Relaxed structures: F-43m ZnSe(111)A on R-3m SrUO4(01-12)

4 cells of ZnSe(111)A on 2 of SrUO4(01-12), with [10-1] along [20-2-1]; the film is strained by −2.2% and −4.8% in the plane and +2.3% along its normal. The learned potential PET-MAD placed the film on the substrate, for up to three pairs of terminations. DFT then relaxed up to 6 Å on each side of the interface, with the rest of the substrate held and the rest of the film rigid, and the same atoms of each slab alone.

The interface (48 O, 28 Se, 12 Sr, 12 U and 28 Zn atoms), relaxed in r2SCAN+rVV10:
128
Lattice="3.9047 6.5825 0 -3.9047 6.5825 0 0 0 56" pbc="T T F"
O -1.801 3.246 7.334
O -1.801 9.829 7.334
O 0.012 5.77 7.435
O 0.012 12.352 7.435
Sr -1.921 7.286 8.116
Sr 1.984 7.286 8.116
U 0.004 4.01 8.257
U 0.004 10.593 8.257
O 0.07 2.137 8.883
O 0.07 8.72 8.883
O -1.976 4.958 9.12
O 1.929 4.958 9.12
O -0.022 4.31 10.503
O -0.022 10.893 10.503
O -1.943 7.073 10.679
O 1.962 7.073 10.679
Sr 0 1.925 11.382
U -1.953 5.233 11.369
U 1.951 5.233 11.369
Sr 0 8.508 11.382
O -1.959 3.386 12.05
O 1.946 3.386 12.05
O 0 6.086 12.263
O 0 12.669 12.263
O -1.952 5.555 13.656
O 1.952 5.555 13.656
O 0 1.671 13.872
O 0 8.254 13.872
U 0 6.399 14.548
Sr -1.952 9.691 14.548
Sr 1.952 9.691 14.548
U 0 12.982 14.548
O 0 4.545 15.224
O 0 11.128 15.224
O -1.952 7.244 15.44
O 1.952 7.244 15.44
O 0 0.13 16.833
O 0 6.713 16.833
O -1.952 9.412 17.049
O 1.952 9.412 17.049
Sr 0 4.266 17.725
U -1.952 7.558 17.725
U 1.952 7.558 17.725
Sr 0 10.849 17.725
O -1.952 5.703 18.401
O 1.952 5.703 18.401
O 0 1.82 18.617
O 0 8.402 18.617
O -1.952 7.87 20.025
O 1.953 7.881 20.033
O -0.005 3.998 20.223
O 0.008 10.58 20.223
U 0.006 2.148 20.903
Sr -1.951 5.459 20.915
Sr 1.954 5.463 20.907
U -0.004 8.73 20.903
O 0.006 0.314 21.63
O -0.004 6.896 21.63
O -1.95 9.621 21.773
O 1.955 9.616 21.81
O 0.035 2.486 23.171
O -0.031 9.069 23.171
O -1.95 5.197 23.445
O 1.955 5.217 23.394
U -1.95 3.335 24.027
U 1.955 3.351 24.025
Sr -0.01 0.068 24.212
Sr 0.015 6.651 24.211
O 1.955 8.142 24.658
O -1.95 8.129 24.869
O 0.054 4.151 24.987
O -0.047 10.733 24.987
Zn -0.102 4.434 26.97
Zn -1.947 7.707 27.033
Zn 0.112 11.016 26.97
Se 0.174 6.754 27.413
Se 3.741 6.754 27.414
Se 1.957 9.672 27.533
Se 1.957 3.41 27.695
Zn 0.007 0.13 29.848
Zn 0.009 6.713 29.847
Zn -1.945 3.451 29.92
Zn 1.96 3.426 30.119
Se -1.944 5.671 30.815
Se 1.96 5.689 30.85
Se -0.02 2.329 30.861
Se 0.036 8.912 30.861
Zn 0.008 2.37 33.274
Zn -1.944 5.661 33.274
Zn 1.961 5.661 33.274
Zn 0.008 8.952 33.274
Se 0.008 4.589 34.172
Se -1.944 7.88 34.172
Se 1.961 7.88 34.172
Se 0.008 11.171 34.172
Zn 0.008 4.564 36.607
Zn -1.944 7.855 36.607
Zn 1.961 7.855 36.607
Zn 0.008 11.147 36.607
Se 0.008 0.2 37.505
Se -1.944 3.491 37.505
Se 1.961 3.491 37.505
Se 0.008 6.783 37.505
Zn 0.008 0.176 39.94
Zn -1.944 3.467 39.94
Zn 1.961 3.467 39.94
Zn 0.008 6.758 39.94
Se 0.008 2.394 40.838
Se -1.944 5.686 40.838
Se 1.961 5.686 40.838
Se 0.008 8.977 40.838
Zn 0.008 2.37 43.273
Zn -1.944 5.661 43.273
Zn 1.961 5.661 43.273
Zn 0.008 8.952 43.273
Se 0.008 4.595 43.941
Se -1.948 7.881 44.235
Se 1.963 7.882 44.234
Se 0.008 11.174 44.236
Zn -0.002 4.629 46.227
Zn -2.093 7.814 46.727
Zn 2.097 7.822 46.724
Zn 0 11.336 46.728
Se -1.89 3.562 47.528
Se 1.894 3.556 47.527
Se 0.003 6.793 47.543
Se -0.002 0.234 47.865
Zn 0.008 4.621 48.621

The strained slab of F-43m ZnSe(111)A alone (28 Se and 28 Zn atoms), relaxed in r2SCAN+rVV10:
56
Lattice="3.9047 6.5825 0 -3.9047 6.5825 0 0 0 34.56" pbc="T T F"
Zn -0.138 4.586 6.663
Se 0.234 6.86 6.74
Se 3.683 6.864 6.739
Zn -1.946 7.613 6.661
Se 1.959 9.736 6.747
Zn 0.155 11.174 6.662
Se 1.961 3.426 6.799
Zn 0.001 0.164 9.178
Zn -1.938 3.434 9.182
Zn 0.028 6.747 9.179
Zn 1.968 3.447 9.272
Se 0.007 2.372 10.132
Se -1.938 5.669 10.093
Se 1.967 5.677 10.131
Se 0.022 8.954 10.132
Zn 0.019 2.387 12.551
Zn -1.933 5.678 12.551
Zn 1.971 5.678 12.551
Zn 0.019 8.969 12.551
Se 0.019 4.605 13.449
Se -1.933 7.897 13.449
Se 1.971 7.897 13.449
Se 0.019 11.188 13.449
Zn 0.019 4.581 15.884
Zn -1.933 7.872 15.884
Zn 1.971 7.872 15.884
Zn 0.019 11.163 15.884
Se 0.019 0.217 16.782
Se -1.933 3.508 16.782
Se 1.971 3.508 16.782
Se 0.019 6.8 16.782
Zn 0.019 0.193 19.217
Zn -1.933 3.484 19.217
Zn 1.971 3.484 19.217
Zn 0.019 6.775 19.217
Se 0.019 2.411 20.116
Se -1.933 5.702 20.116
Se 1.971 5.702 20.116
Se 0.019 8.994 20.116
Zn 0.019 2.387 22.55
Zn -1.933 5.678 22.55
Zn 1.971 5.678 22.55
Zn 0.019 8.969 22.55
Se 0.019 4.612 23.219
Se -1.938 7.897 23.513
Se 1.974 7.899 23.511
Se 0.018 11.191 23.514
Zn 0.008 4.645 25.505
Zn -2.082 7.831 26.004
Zn 2.107 7.839 26.002
Zn 0.01 11.353 26.006
Se -1.879 3.579 26.806
Se 1.905 3.572 26.805
Se 0.014 6.81 26.82
Se 0.009 0.251 27.143
Zn 0.019 4.638 27.899

The interface (48 O, 28 Se, 12 Sr, 12 U and 28 Zn atoms), relaxed in r2SCAN+rVV10:
128
Lattice="3.9047 6.5825 0 -3.9047 6.5825 0 0 0 56" pbc="T T F"
O -1.801 3.246 7.067
O -1.801 9.829 7.067
O 0.012 5.77 7.167
O 0.012 12.352 7.167
Sr -1.921 7.286 7.848
Sr 1.984 7.286 7.848
U 0.004 4.01 7.989
U 0.004 10.593 7.989
O 0.07 2.137 8.615
O 0.07 8.72 8.615
O -1.976 4.958 8.852
O 1.929 4.958 8.852
O -0.022 4.31 10.235
O -0.022 10.893 10.235
O -1.943 7.073 10.412
O 1.962 7.073 10.412
Sr 0 1.925 11.114
U -1.953 5.233 11.101
U 1.951 5.233 11.101
Sr 0 8.508 11.114
O -1.959 3.386 11.782
O 1.946 3.386 11.782
O 0 6.086 11.995
O 0 12.669 11.995
O -1.952 5.555 13.389
O 1.952 5.555 13.389
O 0 1.671 13.604
O 0 8.254 13.604
U 0 6.399 14.28
Sr -1.952 9.691 14.28
Sr 1.952 9.691 14.28
U 0 12.982 14.28
O 0 4.545 14.956
O 0 11.128 14.956
O -1.952 7.244 15.172
O 1.952 7.244 15.172
O 0 0.13 16.566
O 0 6.713 16.566
O -1.952 9.412 16.782
O 1.952 9.412 16.782
Sr 0 4.266 17.457
U -1.952 7.558 17.457
U 1.952 7.558 17.457
Sr 0 10.849 17.457
O -1.952 5.703 18.133
O 1.952 5.703 18.133
O 0 1.82 18.349
O 0 8.402 18.349
O -1.965 7.852 19.743
O 1.964 7.863 19.748
O -0.007 4.022 19.933
O 0.012 10.577 19.969
U -0.002 2.196 20.638
Sr 1.973 5.466 20.638
U 0.006 8.705 20.611
Sr -1.972 5.459 20.696
O 0.002 6.862 21.304
O 0.002 0.439 21.499
O -1.998 9.57 21.48
O 2.015 9.577 21.526
O -0.022 8.997 22.815
O 1.963 5.202 23.059
O 0.06 2.875 23.244
O -1.946 5.249 23.211
U -1.831 9.945 23.755
Sr -0.022 6.702 23.868
U 1.861 9.936 23.857
Sr -0.024 0.072 24.099
O 1.896 8.105 24.458
O -1.901 8.193 24.608
O -0.088 10.661 24.647
O -1.419 3.917 25.721
Se 1.673 5.423 26.114
Zn -1.567 3.693 27.568
Zn 2.151 3.853 27.885
Zn 0.473 6.62 27.876
Zn -3.572 6.936 28.423
Se -1.493 8.044 28.524
Se 2.218 8.075 28.734
Se 0.373 11.206 28.77
Se 0.159 4.559 29.04
Zn -1.604 7.996 31.103
Zn 2.271 8.01 31.193
Zn 0.342 11.262 31.209
Zn 0.317 4.695 31.373
Se 0.327 2.477 32.126
Se -1.625 5.768 32.126
Se 2.28 5.768 32.126
Se 0.327 9.059 32.126
Zn 0.328 2.501 34.561
Zn -1.625 5.793 34.561
Zn 2.28 5.793 34.561
Zn 0.328 9.084 34.561
Se -1.625 3.574 35.459
Se -3.577 6.865 35.459
Se 0.327 6.865 35.459
Se -1.625 10.156 35.459
Zn -1.625 3.598 37.894
Zn -3.577 6.89 37.894
Zn 0.328 6.89 37.894
Zn -1.625 10.181 37.894
Se 0.327 4.671 38.792
Se -1.625 7.962 38.792
Se 2.28 7.962 38.792
Se 0.327 11.254 38.792
Zn 0.328 4.696 41.227
Zn -1.625 7.987 41.227
Zn 2.28 7.987 41.227
Zn 0.328 11.278 41.227
Se 0.327 2.477 42.125
Se -1.625 5.768 42.125
Se 2.28 5.768 42.125
Se 0.327 9.059 42.125
Zn 0.323 2.466 44.558
Zn -1.613 5.769 44.553
Zn 2.258 5.769 44.553
Zn 0.323 9.033 44.555
Se 0.322 6.83 45.442
Se -1.643 3.547 45.464
Se -3.582 6.81 45.464
Se -1.616 10.131 45.467
Zn 0.317 0.649 47.847
Zn -1.243 3.314 47.835
Zn 1.888 3.317 47.836
Zn 0.317 6.824 47.877
Se 0.321 4.662 48.939
Se -1.595 7.868 48.925
Se 2.23 7.867 48.926

The strained slab of F-43m ZnSe(111)A alone (28 Se and 28 Zn atoms), relaxed in r2SCAN+rVV10:
56
Lattice="3.9047 6.5825 0 -3.9047 6.5825 0 0 0 36" pbc="T T F"
Se -1.623 5.881 6.567
Zn -1.619 3.906 8.103
Zn -3.356 6.863 8.123
Zn 0.11 6.863 8.123
Se 2.28 8.045 8.705
Zn -1.621 10.298 9.111
Se 0.277 4.787 9.403
Se -1.623 8.019 9.405
Se 0.387 11.369 9.404
Zn 2.282 8.037 11.505
Zn 0.33 4.75 11.793
Zn -1.621 8.044 11.795
Zn 0.331 11.332 11.792
Se 0.33 2.529 12.62
Se -1.622 5.821 12.62
Se 2.282 5.821 12.62
Se 0.33 9.112 12.62
Zn 0.33 2.554 15.055
Zn -1.622 5.845 15.055
Zn 2.282 5.845 15.055
Zn 0.33 9.136 15.055
Se -1.622 3.626 15.953
Se -3.575 6.918 15.953
Se 0.33 6.918 15.953
Se -1.622 10.209 15.953
Zn -1.622 3.651 18.388
Zn -3.575 6.942 18.388
Zn 0.33 6.942 18.388
Zn -1.622 10.233 18.388
Se 0.33 4.723 19.286
Se -1.622 8.015 19.286
Se 2.282 8.015 19.286
Se 0.33 11.306 19.286
Zn 0.33 4.748 21.721
Zn -1.622 8.039 21.721
Zn 2.282 8.039 21.721
Zn 0.33 11.331 21.721
Se 0.33 2.529 22.619
Se -1.622 5.821 22.619
Se 2.282 5.821 22.619
Se 0.33 9.112 22.619
Zn -1.611 5.821 25.047
Zn 2.261 5.822 25.047
Zn 0.325 9.085 25.049
Zn 0.326 2.519 25.052
Se 0.324 6.882 25.936
Se -1.641 3.6 25.958
Se -3.58 6.862 25.958
Se -1.614 10.184 25.961
Zn 0.32 0.701 28.341
Zn -1.241 3.367 28.329
Zn 1.89 3.369 28.33
Zn 0.32 6.877 28.371
Se 0.324 4.714 29.433
Se -1.592 7.92 29.419
Se 2.232 7.919 29.42
